Relaxed surfaces of LaRhTeO6 (P-31c)

Miller indices refer to the conventional cell with roughly a = 5.3 Å, c = 10.4 Å. A slab's termination, or an adsorbate's site, needn't be the most stable one. Unless it was free, the lattice is the bulk crystal's, which may come from another functional.

A (10-12) slab (6 La, 36 O, 6 Rh and 6 Te atoms), relaxed in r2SCAN:
54
Lattice="5.2384 0 0 0 13.7983 0 0 0 24.8679" pbc="T T F"
O 4.232 3.954 7.744
O 1.731 10.849 7.903
O 3.32 6.631 8.058
O 0.845 13.551 8.249
Te 2.767 4.907 8.495
O 1.721 3.229 8.602
Rh 0.088 11.783 8.564
O 4.274 9.964 8.796
La 2.523 0.81 8.952
O 1.012 5.602 9.042
La 5.136 7.806 9.175
O 3.565 12.441 9.389
Rh 0.068 3.882 9.48
Te 2.663 10.721 9.546
O 4.56 2.071 10.017
O 1.903 8.936 9.963
O 3.582 4.796 10.203
O 1.029 11.613 10.247
O 1.669 1.03 11.215
O 4.266 7.767 11.337
O 0.796 3.682 11.382
O 3.319 10.563 11.39
Te 0.049 1.923 11.79
Rh 2.562 8.743 11.873
O 4.399 0.238 12.174
O 1.516 7.011 12.202
La 2.619 4.849 12.434
La 0 11.748 12.434
O 3.722 2.687 12.666
O 0.84 9.46 12.694
Rh 2.677 0.955 12.995
Te 5.19 7.775 13.077
O 0.972 1.931 13.531
O 4.442 6.016 13.486
O 1.92 12.934 13.478
O 3.569 8.668 13.653
O 4.21 11.884 14.621
O 1.656 4.902 14.665
O 3.336 0.762 14.905
O 0.678 7.628 14.851
Te 2.576 12.776 15.322
Rh 5.17 5.816 15.388
O 1.673 11.056 15.479
La 0.103 1.892 15.693
O 4.226 4.097 15.825
La 2.715 8.888 15.916
O 0.964 13.532 16.072
O 3.517 6.469 16.266
Rh 5.151 11.713 16.304
Te 2.472 4.791 16.373
O 4.394 9.945 16.619
O 1.918 3.067 16.809
O 3.508 12.648 16.965
O 1.006 5.744 17.124

A (10-13) slab (8 La, 48 O, 8 Rh and 8 Te atoms), relaxed in r2SCAN with the first 28 atoms held:
72
Lattice="5.2384 0 0 2.6192 17.1259 0 0 0 26.3661" pbc="T T F"
La 2.619 9.916 11.099
O 3.324 15.805 11.235
O 6.847 12.128 11.315
Rh 2.619 13.897 11.329
O 6.143 6.733 11.624
O 4.228 2.781 11.913
Te 5.238 12.695 12.247
O 4.534 10.883 12.265
O 6.143 14.415 12.298
La 5.238 16.676 12.476
O 1.715 1.811 12.654
Te 2.619 3.531 12.705
O 3.324 5.342 12.687
O 3.63 13.445 13.039
O 1.715 9.493 13.328
Rh 5.238 2.329 13.623
O 1.01 4.098 13.637
O 4.534 0.42 13.717
La 5.238 6.31 13.853
O 5.943 12.2 13.989
O 4.228 8.523 14.068
Rh 5.238 10.291 14.082
O 3.523 3.128 14.378
O 4.228 16.302 14.667
O 1.915 7.278 15.019
Te 2.619 9.09 15
O 3.523 10.809 15.051
La 2.619 13.071 15.23
O 6.036 11.326 7.629
O 6.954 16.627 7.825
O 4.678 8.004 8.229
Rh 5.225 9.827 8.423
La 5.18 13.16 8.536
O 4.297 15.58 8.526
Rh 2.74 0.307 8.65
O 3.447 2.073 8.728
O 1.61 6.401 9.165
O 3.945 10.977 9.172
Te 2.703 16.197 9.403
O 0.956 0.818 9.501
O 7.183 14.364 9.469
La 5.119 3.074 9.714
O 4.301 5.42 9.829
Te 5.245 7.117 9.9
O 5.862 9.037 10.091
O 6.298 16.943 10.259
O 4.348 13.191 10.626
Rh 2.596 5.934 10.836
O 3.599 7.696 10.821
O 1.893 4.011 10.976
O 0.711 1.77 15.43
O 6.933 15.34 15.365
Te 2.647 17.034 15.485
O 6.248 9.83 15.761
O 4.262 5.974 16.039
O 3.633 0.501 16.382
Rh 5.248 15.837 16.419
La 2.68 2.644 16.507
O 4.397 13.981 16.62
O 3.255 8.621 16.788
Rh 2.535 6.696 16.909
O 1.602 4.93 16.97
O 3.605 16.743 17.113
O 6.698 12.496 17.275
O 4.532 3.709 17.736
Te 5.08 5.488 17.675
La 5.167 9.719 17.76
O 6.109 7.18 17.887
O 6.087 15.237 18.019
O 4.31 11.567 18.167
Te 5.344 13.371 18.222
O 3.59 6.257 18.599

A (11-24) slab (12 La, 72 O, 12 Rh and 12 Te atoms), relaxed in r2SCAN with the first 36 atoms held:
108
Lattice="9.0732 0 0 0 14.7592 0 0 0 25.4114" pbc="T T F"
O 4.598 3.095 11.51
O 4.475 10.474 11.51
O 7.384 3.236 11.65
O 1.627 3.312 11.725
O 1.689 10.616 11.65
O 7.446 10.691 11.725
O 1.627 0.349 11.842
Rh 3.024 1.831 11.783
Te 6.049 1.831 11.783
La 4.537 5.52 11.783
O 7.446 7.729 11.842
Te 3.024 9.21 11.783
Rh 6.049 9.21 11.783
La 4.537 12.9 11.783
O 7.384 0.425 11.916
O 1.689 7.804 11.916
O 4.598 0.566 12.057
O 4.475 7.946 12.057
O 0.061 4.954 13.355
O 9.012 12.334 13.355
O 2.848 5.096 13.495
O 6.225 12.475 13.495
La 0 0 13.628
Te 1.512 3.69 13.628
Rh 7.561 3.69 13.628
O 6.164 5.171 13.57
La 0 7.38 13.628
Rh 1.512 11.069 13.628
Te 7.561 11.069 13.628
O 2.909 12.551 13.57
O 6.164 2.209 13.686
O 2.909 9.588 13.686
O 2.848 2.284 13.761
O 6.225 9.664 13.761
O 0.061 2.426 13.902
O 9.012 9.805 13.902
O 4.504 6.777 7.762
O 4.569 14.156 7.762
O 1.617 6.749 7.986
O 7.456 14.129 7.986
O 4.623 4.201 8.089
Te 2.997 5.424 8.113
O 7.401 7.001 8.081
O 4.451 11.58 8.089
Te 6.076 12.804 8.113
O 1.672 14.38 8.081
O 2.009 3.828 8.156
Rh 6.085 5.52 8.158
O 7.064 11.208 8.156
Rh 2.988 12.9 8.158
La 4.381 1.785 8.353
O 7.466 4.218 8.374
La 4.692 9.165 8.353
O 1.607 11.598 8.374
O 9.035 1.192 9.689
La 0 3.651 9.71
O 0.038 8.572 9.689
La 0 11.031 9.71
O 2.778 1.393 9.831
O 6.295 8.773 9.831
O 6.094 1.411 9.854
Rh 1.565 7.286 9.934
Te 7.659 7.334 9.935
O 2.979 8.791 9.854
Te 1.415 14.714 9.935
Rh 7.508 14.665 9.934
O 3.003 5.787 9.986
O 6.212 5.965 10.048
O 6.07 13.166 9.986
O 2.862 13.344 10.048
O 9.071 6.061 10.288
O 0.003 13.441 10.288
O 4.539 6.839 15.123
O 4.534 14.218 15.123
O 7.398 6.935 15.363
O 1.534 7.113 15.426
O 1.675 14.315 15.363
O 7.54 14.493 15.426
Rh 2.971 5.614 15.477
Te 5.951 5.566 15.477
Te 3.122 12.945 15.477
Rh 6.102 12.994 15.477
O 1.557 4.109 15.558
O 7.314 4.127 15.58
O 1.759 11.507 15.58
O 7.516 11.489 15.558
La 4.536 1.869 15.702
O 4.499 4.328 15.722
La 4.537 9.249 15.702
O 4.575 11.708 15.722
O 2.929 1.302 17.037
O 6.144 8.682 17.037
La 8.917 3.735 17.059
La 0.156 11.115 17.059
Rh 1.548 0 17.253
Te 7.534 0.096 17.299
O 0.086 1.32 17.323
O 6.546 1.692 17.255
O 6.208 5.899 17.331
Rh 7.525 7.38 17.253
Te 1.539 7.476 17.299
O 8.987 8.699 17.323
O 2.527 9.072 17.255
O 2.865 13.279 17.331
O 2.92 6.151 17.425
O 6.154 13.53 17.425
O 0.033 6.123 17.65
O 9.041 13.503 17.65
